Relaxed crystal structures

Au2InBi (Pm), relaxed in r2SCAN:
{"group": "Pm", "cell": {"a": 4.26, "b": 3.934, "c": 5.726, "beta": 105.59}, "sites": [["Au", "1a", 0, 0, 0], ["Au", "1b", 0.2973, 0.5, 0.3728], ["In", "1a", 0.8245, 0, 0.4739], ["Bi", "1b", 0.4723, 0.5, 0.8927]]}

KBiTe2 (R-3m), relaxed in r2SCAN:
{"group": "R-3m", "cell": {"a": 4.564, "c": 24.767}, "sites": [["K", "3a", 0, 0, 0], ["Bi", "3b", 0, 0, 0.5], ["Te", "6c", 0, 0, 0.2377]]}

CsBiTe2 (R-3m), relaxed in r2SCAN:
{"group": "R-3m", "cell": {"a": 4.624, "c": 26.872}, "sites": [["Cs", "3a", 0, 0, 0], ["Bi", "3b", 0, 0, 0.5], ["Te", "6c", 0, 0, 0.2311]]}

NaBiTe2 (R-3m), relaxed in r2SCAN:
{"group": "R-3m", "cell": {"a": 4.484, "c": 22.746}, "sites": [["Na", "3a", 0, 0, 0], ["Bi", "3b", 0, 0, 0.5], ["Te", "6c", 0, 0, 0.246]]}

RbBiTe2 (R-3m), relaxed in r2SCAN:
{"group": "R-3m", "cell": {"a": 4.597, "c": 25.696}, "sites": [["Rb", "3a", 0, 0, 0], ["Bi", "3b", 0, 0, 0.5], ["Te", "6c", 0, 0, 0.2345]]}

TlBiTe2 (R-3m), relaxed in r2SCAN:
{"group": "R-3m", "cell": {"a": 4.554, "c": 23.84}, "sites": [["Tl", "3a", 0, 0, 0], ["Bi", "3b", 0, 0, 0.5], ["Te", "6c", 0, 0, 0.2408]]}

BiInTe2 (R-3m), relaxed in r2SCAN:
{"group": "R-3m", "cell": {"a": 4.55, "c": 22.578}, "sites": [["Bi", "3a", 0, 0, 0], ["In", "3b", 0, 0, 0.5], ["Te", "6c", 0, 0, 0.2535]]}

BiCuTe2 (Pnma), relaxed in r2SCAN:
{"group": "Pnma", "cell": {"a": 7.013, "b": 4.377, "c": 15.873}, "sites": [["Bi", "4c", 0.2312, 0.25, 0.0554], ["Cu", "4c", 0.2547, 0.25, 0.8276], ["Te", "4c", 0.1337, 0.25, 0.3989], ["Te", "4c", 0.3895, 0.25, 0.6757]]}

KBiTe2 (R-3m), relaxed in PBEsol:
{"group": "R-3m", "cell": {"a": 4.507, "c": 24.568}, "sites": [["K", "3a", 0, 0, 0], ["Bi", "3b", 0, 0, 0.5], ["Te", "6c", 0, 0, 0.2379]]}
